Relaxed surfaces of MnSb2O6 (P-31m)

Miller indices refer to the conventional cell with roughly a = 5.2 Å, c = 4.7 Å. A slab's termination, or an adsorbate's site, needn't be the most stable one. Unless it was free, the lattice is the bulk crystal's, which may come from another functional.

A (11-20) slab with H added as an adsorbate (1 H, 6 Mn, 36 O and 12 Sb atoms, net moment 1 μB), relaxed in r2SCAN+U with the first 18 atoms held:
55
Lattice="9.0399 0 0 0 9.3201 0 0 0 21.3654" pbc="T T F"
O 4.512 3.466 5.909
O 1.611 3.585 5.927
O 7.413 3.585 5.928
O 4.512 8.126 5.912
O 1.612 8.245 5.927
O 7.413 8.242 5.928
Sb 2.961 2.64 6.804
Sb 6.062 2.64 6.803
Sb 2.962 7.299 6.805
Sb 6.062 7.298 6.805
Mn 9.032 4.462 6.879
Mn 9.032 9.12 6.879
O 4.512 1.396 7.35
O 4.512 6.054 7.351
O 1.659 1.378 7.707
O 7.366 1.377 7.706
O 1.658 6.037 7.708
O 7.366 6.036 7.709
O 2.958 3.5 8.582
O 6.075 3.49 8.586
O 6.071 8.132 8.594
O 2.924 8.155 8.573
O 9.03 3.44 8.77
O 9.013 8.097 8.754
Mn 4.496 0.097 9.289
Mn 4.57 4.887 9.251
Sb 7.497 2.33 9.443
Sb 1.535 2.361 9.44
Sb 1.5 7.01 9.437
Sb 7.49 6.997 9.489
O 0.012 1.242 10.101
O 0.004 5.859 10.073
O 2.958 1.23 10.275
O 6.065 1.185 10.279
O 2.966 5.885 10.253
O 6.096 5.937 10.421
O 1.687 3.3 11.194
O 7.35 3.252 11.169
O 1.589 7.931 11.188
O 7.556 7.96 11.219
O 4.317 8.067 11.416
O 4.524 3.238 11.87
Mn 9.036 0.129 11.957
Mn 0.124 4.719 11.956
H 4.382 8.845 12.044
Sb 2.977 1.982 12.099
Sb 6.077 1.97 12.096
Sb 2.97 6.675 12.051
Sb 6.31 6.632 12.349
O 4.521 0.901 12.784
O 1.597 1.067 12.949
O 1.648 5.715 12.938
O 4.52 5.907 12.927
O 7.441 1.054 12.971
O 7.522 5.341 12.958

A (11-20) slab with H added as an adsorbate (1 H, 6 Mn, 36 O and 12 Sb atoms, net moment 1 μB), relaxed in r2SCAN+U with the first 18 atoms held:
55
Lattice="9.0399 0 0 0 9.3201 0 0 0 21.3654" pbc="T T F"
O 4.512 3.466 5.909
O 1.611 3.585 5.927
O 7.413 3.585 5.928
O 4.512 8.126 5.912
O 1.612 8.245 5.927
O 7.413 8.242 5.928
Sb 2.961 2.64 6.804
Sb 6.062 2.64 6.803
Sb 2.962 7.299 6.805
Sb 6.062 7.298 6.805
Mn 9.032 4.462 6.879
Mn 9.032 9.12 6.879
O 4.512 1.396 7.35
O 4.512 6.054 7.351
O 1.659 1.378 7.707
O 7.366 1.377 7.706
O 1.658 6.037 7.708
O 7.366 6.036 7.709
O 2.937 3.492 8.599
O 6.08 3.493 8.592
O 2.911 8.147 8.614
O 6.077 8.142 8.611
O 9.038 8.088 8.749
O 9.016 3.441 8.77
Sb 7.473 2.33 9.439
Sb 1.515 2.352 9.424
Sb 1.513 6.974 9.407
Mn 4.573 4.709 9.488
Sb 7.495 7.019 9.484
Mn 4.493 9.186 9.662
O 9.02 1.261 10.118
O 0.023 5.892 10.117
O 2.875 1.186 10.335
O 6.066 1.189 10.348
O 2.958 5.904 10.281
O 6.127 5.982 10.456
O 7.342 3.326 11.141
O 1.629 3.347 11.17
O 1.52 7.979 11.218
O 7.61 8.02 11.218
O 4.447 3.316 11.468
O 4.369 8.075 11.534
H 0.841 7.464 11.703
Mn 0.129 4.733 11.967
Mn 8.881 0.474 12.079
Sb 2.924 2.074 12.087
Sb 5.988 2.152 12.079
Sb 3.18 6.673 12.09
Sb 6.338 6.758 12.354
O 4.661 5.774 12.926
O 1.673 5.906 12.881
O 1.53 1.213 12.985
O 4.459 1.328 13.031
O 7.623 5.519 12.952
O 7.316 1.286 13.064

A (11-20) slab with H added as an adsorbate (1 H, 6 Mn, 36 O and 12 Sb atoms, net moment 1 μB), relaxed in r2SCAN+U with the first 18 atoms held:
55
Lattice="9.0399 0 0 0 9.3201 0 0 0 21.3654" pbc="T T F"
O 4.512 3.466 5.909
O 1.611 3.585 5.927
O 7.413 3.585 5.928
O 4.512 8.126 5.912
O 1.612 8.245 5.927
O 7.413 8.242 5.928
Sb 2.961 2.64 6.804
Sb 6.062 2.64 6.803
Sb 2.962 7.299 6.805
Sb 6.062 7.298 6.805
Mn 9.032 4.462 6.879
Mn 9.032 9.12 6.879
O 4.512 1.396 7.35
O 4.512 6.054 7.351
O 1.659 1.378 7.707
O 7.366 1.377 7.706
O 1.658 6.037 7.708
O 7.366 6.036 7.709
O 2.932 3.505 8.591
O 6.069 3.491 8.59
O 2.953 8.13 8.597
O 6.097 8.147 8.582
O 9.021 3.444 8.784
O 0.009 8.096 8.751
Mn 4.475 4.83 9.321
Sb 1.524 2.342 9.443
Sb 7.479 2.341 9.44
Sb 7.523 7.014 9.425
Sb 1.537 7.001 9.474
Mn 4.523 9.269 9.521
O 9.02 1.245 10.098
O 9.037 5.88 10.075
O 2.943 1.215 10.306
O 6.074 1.198 10.299
O 6.12 5.842 10.261
O 2.926 5.954 10.453
O 1.633 3.304 11.182
O 7.351 3.278 11.193
O 1.543 8.047 11.156
O 7.424 7.961 11.166
O 4.645 7.978 11.413
O 4.511 3.266 11.69
Mn 8.917 4.682 11.829
Mn 9.025 0.2 11.965
Sb 6.092 6.692 12.041
Sb 2.961 2.027 12.105
Sb 6.024 1.981 12.105
Sb 3.003 6.979 12.204
O 4.482 1.069 12.934
O 1.47 5.636 12.883
O 7.473 5.735 12.887
O 1.578 1.118 12.969
O 7.414 1.078 12.963
O 4.554 5.929 12.967
H 1.066 6.035 13.668

A (11-20) slab with H added as an adsorbate (1 H, 6 Mn, 36 O and 12 Sb atoms, net moment 1 μB), relaxed in r2SCAN+U with the first 18 atoms held:
55
Lattice="9.0399 0 0 0 9.3201 0 0 0 21.3654" pbc="T T F"
O 4.512 3.466 5.909
O 1.611 3.585 5.927
O 7.413 3.585 5.928
O 4.512 8.126 5.912
O 1.612 8.245 5.927
O 7.413 8.242 5.928
Sb 2.961 2.64 6.804
Sb 6.062 2.64 6.803
Sb 2.962 7.299 6.805
Sb 6.062 7.298 6.805
Mn 9.032 4.462 6.879
Mn 9.032 9.12 6.879
O 4.512 1.396 7.35
O 4.512 6.054 7.351
O 1.659 1.378 7.707
O 7.366 1.377 7.706
O 1.658 6.037 7.708
O 7.366 6.036 7.709
O 2.94 3.489 8.59
O 6.054 3.478 8.59
O 6.086 8.144 8.582
O 2.962 8.15 8.578
O 0.015 8.089 8.749
O 9.019 3.438 8.781
Mn 4.511 0.164 9.192
Mn 4.461 4.895 9.264
Sb 1.517 2.334 9.449
Sb 7.535 7.003 9.434
Sb 7.478 2.343 9.453
Sb 1.555 7.001 9.496
O 9.015 1.228 10.09
O 0.006 5.859 10.072
O 6.112 5.836 10.246
O 2.956 1.194 10.281
O 6.055 1.17 10.27
O 2.983 5.986 10.415
O 7.338 3.237 11.22
O 1.642 3.254 11.194
O 7.435 7.907 11.181
O 1.54 8.015 11.179
O 4.507 3.204 11.717
Mn 9.029 0.082 11.945
Mn 9.005 4.69 11.919
O 4.686 7.858 11.882
Sb 2.941 1.94 12.11
Sb 6.042 1.881 12.105
Sb 6.117 6.599 12.066
Sb 2.823 6.795 12.345
H 4.541 4.554 12.473
O 1.448 5.525 12.808
O 4.571 5.503 12.803
O 7.432 0.977 12.943
O 7.457 5.623 12.919
O 1.555 1.038 12.957
O 4.479 1.037 12.955

A (11-20) slab with H added as an adsorbate (1 H, 6 Mn, 36 O and 12 Sb atoms, net moment 1 μB), relaxed in r2SCAN+U with the first 18 atoms held:
55
Lattice="9.0399 0 0 0 9.3201 0 0 0 21.3654" pbc="T T F"
O 4.512 3.466 5.909
O 1.611 3.585 5.927
O 7.413 3.585 5.928
O 4.512 8.126 5.912
O 1.612 8.245 5.927
O 7.413 8.242 5.928
Sb 2.961 2.64 6.804
Sb 6.062 2.64 6.803
Sb 2.962 7.299 6.805
Sb 6.062 7.298 6.805
Mn 9.032 4.462 6.879
Mn 9.032 9.12 6.879
O 4.512 1.396 7.35
O 4.512 6.054 7.351
O 1.659 1.378 7.707
O 7.366 1.377 7.706
O 1.658 6.037 7.708
O 7.366 6.036 7.709
O 2.933 3.504 8.592
O 6.068 3.491 8.59
O 2.953 8.13 8.597
O 6.098 8.147 8.582
O 9.022 3.446 8.783
O 0.009 8.096 8.752
Mn 4.475 4.831 9.324
Sb 1.524 2.341 9.442
Sb 7.479 2.342 9.439
Sb 7.524 7.013 9.425
Sb 1.538 7.002 9.476
Mn 4.523 9.281 9.504
O 9.019 1.244 10.097
O 9.037 5.881 10.075
O 2.941 1.211 10.304
O 6.075 1.198 10.298
O 6.122 5.84 10.26
O 2.925 5.954 10.455
O 1.634 3.303 11.179
O 7.352 3.28 11.192
O 1.543 8.047 11.159
O 7.423 7.961 11.167
O 4.647 7.974 11.414
O 4.509 3.267 11.679
Mn 8.923 4.684 11.83
Mn 9.022 0.198 11.965
Sb 6.093 6.688 12.039
Sb 2.961 2.027 12.1
Sb 6.024 1.985 12.102
Sb 3.004 6.978 12.208
O 4.482 1.077 12.937
O 1.493 5.617 12.883
O 7.473 5.732 12.886
O 1.576 1.123 12.968
O 7.413 1.082 12.962
O 4.559 5.927 12.97
H 1.143 5.962 13.715

A (11-20) slab (6 Mn, 36 O and 12 Sb atoms), relaxed in r2SCAN+U with the first 18 atoms held:
54
Lattice="9.0399 0 0 0 9.3201 0 0 0 21.3654" pbc="T T F"
O 4.512 3.466 5.909
O 1.611 3.585 5.927
O 7.413 3.585 5.928
O 4.512 8.126 5.912
O 1.612 8.245 5.927
O 7.413 8.242 5.928
Sb 2.961 2.64 6.804
Sb 6.062 2.64 6.803
Sb 2.962 7.299 6.805
Sb 6.062 7.298 6.805
Mn 9.032 4.462 6.879
Mn 9.032 9.12 6.879
O 4.512 1.396 7.35
O 4.512 6.054 7.351
O 1.659 1.378 7.707
O 7.366 1.377 7.706
O 1.658 6.037 7.708
O 7.366 6.036 7.709
O 2.946 3.489 8.58
O 6.078 3.487 8.581
O 2.948 8.148 8.581
O 6.077 8.147 8.581
O 9.032 3.447 8.777
O 9.032 8.107 8.777
Mn 4.513 0.148 9.257
Mn 4.513 4.805 9.261
Sb 1.528 2.35 9.455
Sb 7.497 2.35 9.455
Sb 1.529 7.01 9.456
Sb 7.497 7.01 9.456
O 9.033 1.24 10.105
O 9.033 5.9 10.106
O 2.945 1.192 10.275
O 6.081 1.191 10.275
O 2.947 5.853 10.276
O 6.081 5.851 10.277
O 1.669 3.289 11.194
O 7.358 3.288 11.194
O 1.67 7.948 11.195
O 7.357 7.949 11.195
O 4.513 3.231 11.623
O 4.514 7.892 11.628
Mn 9.032 0.197 12.01
Mn 9.032 4.858 12.007
Sb 2.986 1.989 12.088
Sb 6.041 1.989 12.088
Sb 2.986 6.649 12.09
Sb 6.041 6.649 12.09
O 4.513 1.084 12.945
O 4.513 5.744 12.948
O 1.606 1.078 12.95
O 7.418 1.076 12.952
O 1.606 5.738 12.952
O 7.421 5.739 12.953
